Relaxed crystal structures

La3GaTe2 (Fddd), relaxed in r2SCAN:
{"group": "Fddd", "origin": 2, "cell": {"a": 9.196, "b": 12.927, "c": 27.227}, "sites": [["La", "16e", 0.3565, 0.125, 0.125], ["La", "32h", 0.1163, 0.3666, 0.2115], ["Ga", "16g", 0.125, 0.125, 0.0413], ["Te", "16g", 0.125, 0.125, 0.3777], ["Te", "16g", 0.125, 0.125, 0.5443]]}

NaInSnO4 (Pnma), relaxed in r2SCAN:
{"group": "Pnma", "cell": {"a": 9.491, "b": 3.176, "c": 11.41}, "sites": [["Na", "4c", 0.2509, 0.25, 0.1523], ["In", "4c", 0.0705, 0.25, 0.391], ["Sn", "4c", 0.079, 0.25, 0.8928], ["O", "4c", 0.0797, 0.25, 0.5809], ["O", "4c", 0.2815, 0.25, 0.8377], ["O", "4c", 0.3846, 0.25, 0.5146], ["O", "4c", 0.4891, 0.25, 0.2936]]}
